Relaxed point defects in ZnInGeAs3 (Cm)

Each is one defect in a periodic cell, named by the atoms that it adds and removes. Nearby atoms may have rearranged, and its site needn't be the most stable one. Unless it was free, the lattice is the bulk crystal's, which may come from another functional.

Os in place of one In atom (As24Ge8In7OsZn8, charge -1), loosely relaxed in r2SCAN+rVV10:
48
Lattice="2.4732 8.1638 -5.2507 2.4732 -8.1638 -5.2507 -11.0573 0 -5.2352" pbc="T T T"
As -3.074 -1.85 -12.788
As -2.978 1.763 -12.8
Ge -5.492 -2.078 -12.394
Ge -5.435 1.984 -12.413
As -6.224 -4.111 -11.111
As -6.209 -0.028 -11.14
As -6.2 4.032 -11.142
Zn -1.827 -1.973 -10.619
Zn -1.809 2.015 -10.583
Zn -8.583 0.016 -10.472
Zn -8.576 8.139 -10.467
Zn -8.599 -4.085 -10.435
Zn -8.582 4.06 -10.446
As -2.3 -4.024 -9.361
As -2.319 4.069 -9.351
As -9.072 -6.148 -9.279
As -2.324 0.011 -9.306
As -9.094 6.106 -9.278
As -9.038 -2.018 -9.233
As -9.047 2.021 -9.212
In 1.864 -2.043 -8.853
In -4.873 -4.162 -8.848
In -4.911 -0.023 -8.829
In 1.893 2.049 -8.83
In -4.909 4.108 -8.848
As -5.576 -2.107 -7.369
As 1.204 0 -7.361
As -5.57 2.055 -7.361
As 1.203 -4.068 -7.341
As 1.226 4.088 -7.349
Ge -1.219 -4.043 -7.183
Ge -1.212 0.011 -7.165
Ge -1.195 4.089 -7.198
Ge -7.985 -2.029 -7.038
Ge -7.98 1.967 -7.023
As -1.89 -6.096 -5.892
As -1.928 -2.019 -5.869
As -1.88 2.062 -5.888
As -1.902 6.145 -5.922
As -8.599 -0.046 -5.507
Zn -4.342 -2.013 -5.265
Zn -4.261 2.099 -5.306
As -4.832 0.077 -4.079
In -0.56 -2.033 -3.591
Os -7.182 -0.056 -3.6
In -0.572 2.053 -3.576
As -1.234 0.002 -2.107
Ge -3.661 0.037 -1.942

Os in place of one In atom (As24Ge8In7OsZn8, charge +1), loosely relaxed in r2SCAN+rVV10:
48
Lattice="2.4732 8.1638 -5.2507 2.4732 -8.1638 -5.2507 -11.0573 0 -5.2352" pbc="T T T"
As -3.004 -1.895 -12.736
As -2.999 1.865 -12.742
Ge -5.481 -1.99 -12.435
Ge -5.476 1.984 -12.44
As -6.172 -4.034 -11.143
As -6.219 0.002 -11.139
As -6.178 4.026 -11.149
Zn -8.565 -4.042 -10.47
Zn -1.786 -2.007 -10.536
Zn 4.934 0.001 -10.489
Zn -1.766 2.003 -10.53
Zn -8.567 4.034 -10.47
As -9.055 -6.107 -9.317
As -2.278 -4.07 -9.34
As -2.311 -0.006 -9.299
As -2.278 4.069 -9.337
As -9.055 6.106 -9.321
As -9.062 -2.013 -9.245
As -9.063 2.019 -9.231
In -4.838 -4.098 -8.871
In -4.845 4.085 -8.875
In 1.899 -2.049 -8.848
In -4.887 -0.007 -8.846
In 1.906 2.043 -8.837
As -5.557 -2.079 -7.378
As 1.209 -0.005 -7.375
As -5.549 2.06 -7.369
As 1.208 -4.058 -7.338
As 1.208 4.059 -7.338
Ge -1.212 -4.048 -7.166
Ge -1.205 0.001 -7.159
Ge -1.213 4.053 -7.166
Ge -7.957 -2.066 -7.101
Ge -7.946 2.06 -7.089
As -1.877 -6.106 -5.894
As -1.932 -2.011 -5.866
As -1.927 2.016 -5.863
As -1.891 6.111 -5.891
As -8.538 -0.004 -5.647
Zn -4.338 -2.026 -5.275
Zn -4.331 2.019 -5.264
Zn 2.441 0.008 -5.249
As -5.02 -0.007 -4.002
In -0.584 -2.066 -3.585
Os -7.364 -0.013 -3.572
In -0.589 2.063 -3.574
As -1.251 -0.007 -2.137
Ge -3.678 -0.001 -1.9

Os in place of one In atom (As24Ge8In7OsZn8, charge +3), loosely relaxed in r2SCAN+rVV10:
48
Lattice="2.4732 8.1638 -5.2507 2.4732 -8.1638 -5.2507 -11.0573 0 -5.2352" pbc="T T T"
As -3.007 -1.845 -12.718
As -3.014 1.825 -12.716
Ge -5.5 -1.979 -12.453
Ge -5.507 2.004 -12.44
As -6.187 -4.007 -11.146
As -6.207 0.013 -11.148
As -6.192 4.022 -11.14
Zn -8.58 -4.01 -10.474
Zn -1.785 -2.011 -10.519
Zn 4.863 0.032 -10.5
Zn -1.757 1.99 -10.525
Zn -8.576 4.023 -10.494
As -9.032 6.107 -9.357
As -9.053 -6.085 -9.33
As -2.275 -4.08 -9.333
As -2.327 -0.009 -9.291
As -2.277 4.048 -9.337
As -9.056 -2.007 -9.228
As -9.061 2.033 -9.225
In -4.825 -4.083 -8.874
In 1.915 -2.05 -8.885
In 1.903 2.031 -8.862
In -4.83 4.072 -8.87
In -4.899 0.011 -8.823
As -5.574 -2.082 -7.364
As 1.237 -0.025 -7.381
As 1.22 -4.054 -7.345
As -5.565 2.07 -7.328
As 1.214 4.032 -7.348
Ge -1.204 -4.046 -7.164
Ge -1.178 -0.006 -7.163
Ge -1.203 4.043 -7.169
Ge -7.967 -2.086 -7.081
Ge -7.961 2.1 -7.086
As -1.886 -6.111 -5.911
As -1.903 -2.014 -5.867
As -1.903 2.005 -5.869
As -1.901 6.094 -5.905
As -8.506 -0.003 -5.629
Zn -4.299 -2.052 -5.277
Zn 2.405 0.009 -5.235
Zn -4.292 2.019 -5.25
As -5.016 -0.018 -4.024
In -0.588 -2.082 -3.575
Os -7.358 -0.001 -3.574
In -0.587 2.061 -3.575
As -1.276 -0.013 -2.153
Ge -3.686 -0.012 -1.883

Os in place of one In atom (As24Ge8In7OsZn8, charge -3, atomic moments summing to 1.4 μB), loosely relaxed in r2SCAN+rVV10:
48
Lattice="2.4732 8.1638 -5.2507 2.4732 -8.1638 -5.2507 -11.0573 0 -5.2352" pbc="T T T"
Zn -6.057 -0.01 -15.7
As -2.997 -1.861 -12.717
As -2.956 1.811 -12.738
Ge -5.426 -2.089 -12.363
Ge -5.394 2.055 -12.373
As -6.166 -0.01 -11.154
As -6.21 -4.147 -11.129
As -6.207 4.114 -11.137
Zn -1.82 -2.011 -10.562
Zn -8.582 -4.122 -10.481
Zn -8.546 -0.003 -10.496
Zn -1.83 2.041 -10.547
Zn -8.58 4.115 -10.485
As -2.312 -4.053 -9.338
As -9.039 -2.053 -9.301
As -2.322 0.006 -9.298
As -9.039 2.046 -9.299
As -2.329 4.08 -9.327
As -9.057 -6.145 -9.247
As -9.07 6.129 -9.246
In 1.881 -2.046 -8.851
In -4.901 -4.173 -8.832
In -4.915 -0.013 -8.819
In 1.899 2.047 -8.838
In -4.924 4.148 -8.834
As 1.213 -4.102 -7.377
As -5.59 -2.092 -7.375
As 1.205 -0.002 -7.361
As -5.59 2.066 -7.375
As 1.211 4.099 -7.375
Ge -1.216 -4.086 -7.175
Ge -1.215 -0.002 -7.157
Ge -1.215 4.093 -7.174
Ge -8.015 -1.967 -7.08
Ge -8.017 1.938 -7.078
As -1.897 -6.135 -5.885
As -1.933 -2.039 -5.876
As -1.92 2.038 -5.882
As -1.898 6.154 -5.906
As -8.587 -0.017 -5.519
Zn -4.341 -2.01 -5.264
Zn -4.318 2.045 -5.28
As -4.931 0.026 -4.095
In -0.551 -2.017 -3.605
Os -7.261 -0.037 -3.579
In -0.553 2.014 -3.606
As -1.207 -0.001 -2.085
Ge -3.666 0.02 -2.001

Os in place of one In atom (As24Ge8In7OsZn8, charge -2, atomic moments summing to 0.7 μB), loosely relaxed in r2SCAN+rVV10:
48
Lattice="2.4732 8.1638 -5.2507 2.4732 -8.1638 -5.2507 -11.0573 0 -5.2352" pbc="T T T"
As -3.059 -1.803 -12.775
As -2.967 1.788 -12.723
Ge -5.471 -2.093 -12.383
Ge -5.417 2.019 -12.385
As -6.196 -0.024 -11.155
As -6.222 4.082 -11.157
As -6.218 -4.152 -11.128
Zn -1.831 -1.976 -10.613
Zn -1.838 2.054 -10.538
Zn -8.591 4.07 -10.461
Zn -8.545 8.131 -10.465
As -2.305 -4.036 -9.372
As -9.057 -6.161 -9.267
As -9.057 -2.055 -9.316
As -2.329 0.013 -9.309
As -9.056 2.012 -9.257
As -2.338 4.092 -9.322
As -9.091 6.108 -9.269
In 1.866 -2.037 -8.858
In 1.901 2.056 -8.856
In -4.94 4.171 -8.86
In -4.88 -4.189 -8.849
In -4.918 -0.022 -8.836
As 1.202 -4.088 -7.378
As -5.589 -2.115 -7.394
As 1.197 0.01 -7.382
As -5.583 2.077 -7.401
As 1.208 4.084 -7.36
Ge -1.22 -4.06 -7.198
Ge -1.219 0.008 -7.171
Ge -1.216 4.105 -7.18
Ge -8.014 -2.015 -7.112
Ge -7.994 1.933 -7.061
As -1.912 -6.091 -5.898
As -1.926 -2.03 -5.889
As -1.913 2.051 -5.893
As -1.902 6.176 -5.922
As -8.589 -0.075 -5.557
Zn -4.338 -2.025 -5.293
Zn 2.484 -0.003 -5.272
Zn -4.308 2.066 -5.315
Zn 2.462 -4.126 -5.245
As -4.897 0.035 -4.12
In -0.564 -2.033 -3.598
Os -7.23 -0.006 -3.613
In -0.576 2.023 -3.603
As -1.228 -0.002 -2.1
Ge -3.676 0.059 -1.995

Os in place of one In atom (As24Ge8In7OsZn8, atomic moments summing to 0.7 μB), loosely relaxed in r2SCAN+rVV10:
48
Lattice="2.4732 8.1638 -5.2507 2.4732 -8.1638 -5.2507 -11.0573 0 -5.2352" pbc="T T T"
As -3.046 -1.881 -12.755
As -2.995 1.825 -12.77
Ge -5.49 -2.036 -12.417
Ge -5.456 1.986 -12.431
As -6.2 -4.073 -11.128
As -6.211 -0.012 -11.144
As -6.183 4.03 -11.147
Zn -1.806 -1.995 -10.569
Zn -1.786 2.009 -10.557
Zn -8.584 -4.061 -10.454
Zn -8.569 4.044 -10.466
As -2.286 -4.056 -9.351
As -9.062 -6.129 -9.302
As -2.318 0.004 -9.304
As -2.294 4.07 -9.348
As -9.073 6.102 -9.304
As -9.047 -2.016 -9.237
As -9.05 2.022 -9.224
In -4.853 -4.123 -8.86
In 1.882 -2.045 -8.854
In -4.87 4.096 -8.862
In -4.9 -0.013 -8.839
In 1.901 2.045 -8.836
As -5.562 -2.089 -7.37
As 1.209 -0.003 -7.367
As -5.555 2.06 -7.364
As 1.206 -4.062 -7.342
As 1.215 4.072 -7.346
Ge -1.215 -4.044 -7.174
Ge -1.206 0.007 -7.164
Ge -1.207 4.074 -7.183
Ge -7.966 -2.043 -7.068
Ge -7.959 2.015 -7.058
As -1.881 -6.103 -5.896
As -1.928 -2.013 -5.868
As -1.9 2.039 -5.877
As -1.897 6.133 -5.91
As -8.587 -0.02 -5.593
Zn -4.338 -2.01 -5.265
Zn -4.291 2.044 -5.28
Zn 2.459 0.011 -5.242
Zn 2.469 8.149 -5.24
As -4.938 0.036 -4.027
In -0.571 -2.052 -3.588
Os -7.295 -0.034 -3.585
In -0.578 2.058 -3.576
As -1.237 -0.003 -2.125
Ge -3.662 0.019 -1.928

Os in place of one In atom (As24Ge8In7OsZn8, charge +2, atomic moments summing to 0.7 μB), loosely relaxed in r2SCAN+rVV10:
48
Lattice="2.4732 8.1638 -5.2507 2.4732 -8.1638 -5.2507 -11.0573 0 -5.2352" pbc="T T T"
As -3.012 -1.864 -12.733
As -3.014 1.835 -12.738
Ge -5.502 -1.99 -12.453
Ge -5.501 1.99 -12.449
As -6.187 -4.027 -11.152
As -6.219 0.003 -11.151
As -6.191 4.022 -11.153
Zn -8.58 -4.034 -10.477
Zn -1.786 -2.007 -10.535
Zn -1.767 1.997 -10.531
Zn -8.578 4.027 -10.488
As -9.049 6.108 -9.351
As -9.058 -6.105 -9.334
As -2.281 -4.073 -9.346
As -2.32 -0.007 -9.304
As -2.278 4.062 -9.344
As -9.064 -2.012 -9.249
As -9.068 2.02 -9.24
In -4.838 -4.094 -8.88
In 1.902 -2.051 -8.872
In 1.899 2.035 -8.86
In -4.839 4.078 -8.884
In -4.894 -0.001 -8.846
As 1.212 -4.057 -7.35
As -5.567 -2.081 -7.379
As 1.216 -0.014 -7.391
As -5.559 2.065 -7.358
As 1.209 4.044 -7.353
Ge -1.209 -4.044 -7.175
Ge -1.196 -0.002 -7.17
Ge -1.21 4.045 -7.175
Ge -7.964 -2.083 -7.106
Ge -7.957 2.081 -7.102
As -1.889 -6.104 -5.912
As -1.918 -2.012 -5.876
As -1.917 2.01 -5.873
As -1.898 6.1 -5.906
As -8.519 -0.005 -5.653
Zn 2.442 -8.15 -5.263
Zn -4.321 -2.041 -5.287
Zn 2.419 0.004 -5.258
Zn -4.315 2.023 -5.266
As -5.004 -0.012 -4.021
In -0.59 -2.076 -3.591
Os -7.351 -0.011 -3.586
In -0.593 2.061 -3.583
As -1.267 -0.012 -2.158
Ge -3.683 -0.007 -1.888

Os in place of one In atom (As24Ge8In7OsZn8, charge +1), loosely relaxed in HSE06:
48
Lattice="2.4732 8.1638 -5.2507 2.4732 -8.1638 -5.2507 -11.0573 0 -5.2352" pbc="T T T"
Zn -6.111 0 -15.732
As -3.023 -1.888 -12.753
As -3.022 1.857 -12.767
Ge -5.48 -1.988 -12.443
Ge -5.475 1.98 -12.446
As -6.149 4.028 -11.152
As -6.146 -4.034 -11.142
As -6.193 0 -11.133
Zn -8.562 -4.045 -10.478
Zn -1.789 -2.003 -10.541
Zn -1.775 2.003 -10.541
Zn -8.56 4.038 -10.48
As -9.062 -6.11 -9.309
As -2.284 -4.07 -9.332
As -2.319 -0.001 -9.292
As -2.284 4.064 -9.325
As -9.063 6.107 -9.313
As -9.067 -2.019 -9.23
As -9.068 2.022 -9.223
In -4.838 -4.103 -8.861
In -4.843 4.091 -8.867
In 1.894 -2.048 -8.839
In -4.888 -0.007 -8.835
In 1.901 2.042 -8.833
As 1.194 -4.064 -7.354
As -5.561 -2.078 -7.382
As 1.196 -0.005 -7.38
As -5.556 2.061 -7.379
As 1.195 4.06 -7.355
Ge -1.215 -4.047 -7.171
Ge -1.209 -0.004 -7.161
Ge -1.214 4.058 -7.167
Ge -7.951 -2.059 -7.101
Ge -7.944 2.057 -7.095
As -1.866 -6.104 -5.892
As -1.913 -2.016 -5.858
As -1.901 2.018 -5.864
As -1.877 6.114 -5.887
As -8.504 -0.001 -5.652
Zn -4.334 -2.027 -5.264
Zn -4.322 2.02 -5.264
Zn 2.452 0.004 -5.248
As -5.035 -0.002 -3.986
In -0.589 -2.064 -3.573
Os -7.364 -0.016 -3.563
In -0.593 2.058 -3.566
As -1.282 -0.008 -2.142
Ge -3.699 0.001 -1.905

Os in place of one In atom (As24Ge8In7OsZn8, atomic moments summing to 0.7 μB), relaxed in HSE06:
48
Lattice="2.4732 8.1638 -5.2507 2.4732 -8.1638 -5.2507 -11.0573 0 -5.2352" pbc="T T T"
As -3.076 -1.864 -12.779
As -3.019 1.811 -12.784
Ge -5.495 -2.029 -12.425
Ge -5.456 1.983 -12.439
As -6.171 -4.068 -11.126
As -6.191 -0.009 -11.135
As -6.159 4.028 -11.147
Zn -1.815 -1.993 -10.585
Zn -1.795 2.01 -10.563
Zn -8.576 -4.063 -10.462
Zn -8.563 4.045 -10.468
Zn -8.576 8.154 -10.481
As -9.075 -6.127 -9.292
As -2.295 -4.051 -9.339
As -2.321 0.003 -9.295
As -2.303 4.069 -9.332
As -9.081 6.107 -9.299
As -9.052 -2.023 -9.22
As -9.051 2.018 -9.209
In 1.879 -2.046 -8.851
In -4.875 4.108 -8.851
In -4.856 -4.137 -8.847
In -4.896 -0.013 -8.831
In 1.891 2.044 -8.835
As 1.196 -4.067 -7.359
As -5.567 -2.089 -7.379
As 1.197 -0.005 -7.381
As -5.565 2.059 -7.376
As 1.207 4.075 -7.361
Ge -1.215 -4.045 -7.179
Ge -1.208 0.007 -7.165
Ge -1.205 4.073 -7.184
Ge -7.961 -2.041 -7.066
Ge -7.957 2.011 -7.055
As -1.872 -6.101 -5.898
As -1.907 -2.016 -5.867
As -1.886 2.043 -5.874
As -1.884 6.131 -5.908
As -8.562 -0.023 -5.599
Zn -4.33 -2.011 -5.259
Zn -4.293 2.046 -5.276
Zn 2.463 0.003 -5.244
As -4.932 0.036 -4.009
In -0.574 -2.047 -3.581
Os -7.282 -0.031 -3.584
In -0.577 2.054 -3.57
As -1.261 -0.002 -2.13
Ge -3.672 0.018 -1.926

Os in place of one In atom (As24Ge8In7OsZn8, charge -1), loosely relaxed in HSE06:
48
Lattice="2.4732 8.1638 -5.2507 2.4732 -8.1638 -5.2507 -11.0573 0 -5.2352" pbc="T T T"
As -3.103 -1.828 -12.803
As -3.006 1.735 -12.823
Ge -5.498 -2.07 -12.399
Ge -5.431 1.985 -12.419
As -6.197 -4.11 -11.116
As -6.192 -0.022 -11.136
As -6.172 4.038 -11.144
Zn -1.836 -1.977 -10.624
Zn -1.827 2.014 -10.596
Zn -8.581 0.005 -10.469
Zn -8.57 4.06 -10.452
Zn -8.56 8.148 -10.473
Zn -8.588 -4.082 -10.442
As -9.081 -6.143 -9.267
As -2.316 -4.022 -9.339
As -2.332 0.011 -9.298
As -2.33 4.064 -9.335
As -9.099 6.112 -9.274
As -9.044 -2.026 -9.204
As -9.046 2.018 -9.198
In 1.861 -2.04 -8.854
In -4.885 -4.183 -8.834
In -4.912 -0.023 -8.824
In 1.886 2.049 -8.835
In -4.915 4.131 -8.836
As 1.196 -4.07 -7.359
As -5.58 -2.109 -7.38
As 1.193 0.001 -7.372
As -5.583 2.059 -7.38
As 1.217 4.09 -7.365
Ge -1.216 -4.044 -7.185
Ge -1.215 0.011 -7.17
Ge -1.195 4.087 -7.201
Ge -7.976 -2.014 -7.025
Ge -7.98 1.955 -7.017
As -1.888 -6.096 -5.899
As -1.91 -2.019 -5.872
As -1.868 2.064 -5.885
As -1.892 6.142 -5.922
As -8.569 -0.041 -5.492
Zn -4.336 -2.02 -5.262
Zn -4.268 2.108 -5.307
As -4.81 0.077 -4.076
In -0.567 -2.028 -3.586
Os -7.144 -0.069 -3.594
In -0.572 2.047 -3.569
As -1.258 0.002 -2.113
Ge -3.673 0.033 -1.945

Os in place of one In atom (As24Ge8In7OsZn8, charge +3), loosely relaxed in HSE06:
48
Lattice="2.4732 8.1638 -5.2507 2.4732 -8.1638 -5.2507 -11.0573 0 -5.2352" pbc="T T T"
As -3.024 -1.82 -12.726
As -3.038 1.791 -12.741
Ge -5.5 -1.983 -12.461
Ge -5.511 2.007 -12.452
As -6.168 0.012 -11.152
As -6.164 -4.009 -11.143
As -6.168 4.021 -11.136
Zn -8.579 -4.012 -10.48
Zn -1.784 -2.003 -10.518
Zn -1.767 1.99 -10.536
Zn -8.574 4.027 -10.5
As -9.062 -6.091 -9.328
As -2.284 -4.074 -9.319
As -2.335 -0.003 -9.278
As -2.282 4.042 -9.318
As -9.044 6.108 -9.349
As -9.059 -2.005 -9.217
As -9.065 2.033 -9.218
In -4.826 -4.094 -8.864
In 1.908 -2.049 -8.876
In 1.896 2.031 -8.856
In -4.827 4.084 -8.863
In -4.898 0.011 -8.817
As 1.21 -4.061 -7.361
As -5.584 -2.084 -7.371
As 1.228 -0.025 -7.39
As 1.202 4.037 -7.365
As -5.577 2.074 -7.341
Ge -1.203 -4.04 -7.165
Ge -1.179 -0.011 -7.161
Ge -1.203 4.039 -7.163
Ge -7.966 -2.087 -7.082
Ge -7.961 2.101 -7.092
As -1.879 -6.103 -5.91
As -1.891 -2.016 -5.857
As -1.888 2.001 -5.864
As -1.887 6.094 -5.903
As -8.457 -0.001 -5.629
Zn 2.406 -8.135 -5.26
Zn -4.303 -2.056 -5.268
Zn -4.293 2.029 -5.251
Zn 2.425 0.008 -5.241
As -5.03 -0.013 -4.017
In -0.591 -2.078 -3.567
Os -7.341 -0.011 -3.568
In -0.59 2.056 -3.569
As -1.303 -0.015 -2.164
Ge -3.705 -0.009 -1.883

Os in place of one In atom (As24Ge8In7OsZn8, charge -3, atomic moments summing to 1.4 μB), relaxed in HSE06:
48
Lattice="2.4732 8.1638 -5.2507 2.4732 -8.1638 -5.2507 -11.0573 0 -5.2352" pbc="T T T"
As -2.976 1.791 -12.753
As -3.012 -1.842 -12.731
Ge -5.419 -2.082 -12.37
Ge -5.389 2.054 -12.377
As -6.147 -0.008 -11.151
As -6.185 -4.142 -11.131
As -6.185 4.118 -11.14
Zn -1.831 -2.022 -10.567
Zn -1.837 2.043 -10.563
Zn -8.572 -4.117 -10.484
Zn -8.545 -0.003 -10.499
Zn -8.571 4.11 -10.484
As -2.327 -4.058 -9.313
As -9.041 -2.053 -9.28
As -2.326 0.005 -9.297
As -9.041 2.042 -9.276
As -2.341 4.075 -9.31
As -9.062 -6.139 -9.236
As -9.07 6.133 -9.241
In 1.884 -2.045 -8.85
In -4.914 -4.191 -8.817
In -4.917 -0.013 -8.815
In 1.898 2.049 -8.838
In -4.934 4.166 -8.82
As 1.201 -4.101 -7.39
As -5.596 -2.093 -7.385
As 1.188 -0.002 -7.379
As -5.595 2.065 -7.386
As 1.202 4.102 -7.385
Ge -1.215 -4.092 -7.174
Ge -1.223 0 -7.164
Ge -1.214 4.096 -7.178
Ge -8.01 -1.958 -7.071
Ge -8.012 1.934 -7.069
As -1.883 -6.138 -5.888
As -1.909 -2.042 -5.88
As -1.907 2.045 -5.883
As -1.886 6.153 -5.905
As -8.568 -0.017 -5.524
Zn -4.335 -2.017 -5.259
Zn -4.323 2.041 -5.269
Zn -10.997 -0.003 -5.21
As -4.929 0.017 -4.081
In -0.554 -2.012 -3.601
Os -7.252 -0.038 -3.586
In -0.556 2.014 -3.602
As -1.234 0 -2.099
Ge -3.676 0.017 -2.011

Os in place of one In atom (As24Ge8In7OsZn8, charge -2, atomic moments summing to 0.7 μB), relaxed in HSE06:
48
Lattice="2.4732 8.1638 -5.2507 2.4732 -8.1638 -5.2507 -11.0573 0 -5.2352" pbc="T T T"
As -3.069 -1.794 -12.786
As -2.981 1.776 -12.738
Ge -5.464 -2.08 -12.393
Ge -5.41 2.004 -12.392
As -6.189 4.075 -11.167
As -6.191 -4.143 -11.134
As -6.19 -0.026 -11.144
Zn -1.842 -1.981 -10.611
Zn -1.845 2.055 -10.55
Zn -8.576 4.076 -10.472
Zn -8.531 8.139 -10.479
As -2.315 -4.043 -9.352
As -9.062 -6.159 -9.257
As -9.061 -2.064 -9.292
As -2.331 0.016 -9.297
As -2.35 4.091 -9.311
As -9.094 6.115 -9.264
As -9.06 2.023 -9.245
In 1.863 -2.035 -8.861
In 1.896 2.056 -8.859
In -4.89 -4.204 -8.834
In -4.918 -0.022 -8.831
In -4.947 4.181 -8.845
As 1.191 -4.09 -7.399
As -5.603 -2.112 -7.404
As 1.185 0.012 -7.392
As -5.6 2.07 -7.411
As 1.198 4.089 -7.379
Ge -1.22 -4.06 -7.199
Ge -1.223 0.005 -7.169
Ge -1.215 4.109 -7.189
Ge -8.015 -2.003 -7.102
Ge -8.001 1.928 -7.058
As -1.9 -6.097 -5.908
As -1.91 -2.035 -5.883
As -1.891 2.059 -5.895
As -1.896 6.17 -5.921
As -8.558 -0.07 -5.556
Zn 2.471 -4.125 -5.254
Zn -4.34 -2.023 -5.287
Zn 2.478 -0.005 -5.262
Zn -4.305 2.066 -5.316
As -4.891 0.038 -4.106
In -0.569 -2.025 -3.592
Os -7.212 -0.012 -3.604
In -0.577 2.019 -3.597
As -1.257 -0.002 -2.107
Ge -3.688 0.048 -2

Os in place of one In atom (As24Ge8In7OsZn8, charge +2, atomic moments summing to 0.7 μB), loosely relaxed in HSE06:
48
Lattice="2.4732 8.1638 -5.2507 2.4732 -8.1638 -5.2507 -11.0573 0 -5.2352" pbc="T T T"
As -3.036 1.814 -12.759
As -3.03 -1.844 -12.747
Ge -5.503 -1.988 -12.464
Ge -5.504 1.983 -12.463
As -6.158 -4.027 -11.153
As -6.16 4.02 -11.156
As -6.187 0 -11.147
Zn -8.574 -4.028 -10.489
Zn -1.789 -2.002 -10.535
Zn -1.773 1.995 -10.539
Zn -8.571 4.025 -10.498
As -9.066 -6.1 -9.334
As -2.289 -4.073 -9.335
As -2.328 -0.003 -9.292
As -2.282 4.057 -9.331
As -9.06 6.101 -9.344
As -9.07 -2.012 -9.232
As -9.072 2.021 -9.228
In -4.836 -4.102 -8.875
In 1.896 -2.05 -8.862
In 1.895 2.034 -8.855
In -4.834 4.088 -8.881
In -4.894 -0.001 -8.838
As 1.198 -4.062 -7.368
As -5.569 -2.084 -7.383
As 1.206 -0.012 -7.396
As -5.563 2.072 -7.371
As 1.196 4.047 -7.369
Ge -1.211 -4.043 -7.18
Ge -1.199 -0.008 -7.168
Ge -1.212 4.048 -7.176
Ge -7.957 -2.08 -7.105
Ge -7.951 2.078 -7.105
As -1.876 -6.102 -5.912
As -1.906 -2.017 -5.868
As -1.9 2.011 -5.875
As -1.887 6.103 -5.902
As -8.488 -0.003 -5.656
Zn 2.443 -8.155 -5.26
Zn -4.321 -2.042 -5.275
Zn 2.434 0.004 -5.257
Zn -4.312 2.027 -5.267
As -5.026 -0.006 -4.003
In -0.596 -2.075 -3.581
Os -7.354 -0.015 -3.584
In -0.598 2.059 -3.577
As -1.288 -0.011 -2.165
Ge -3.695 -0.006 -1.892
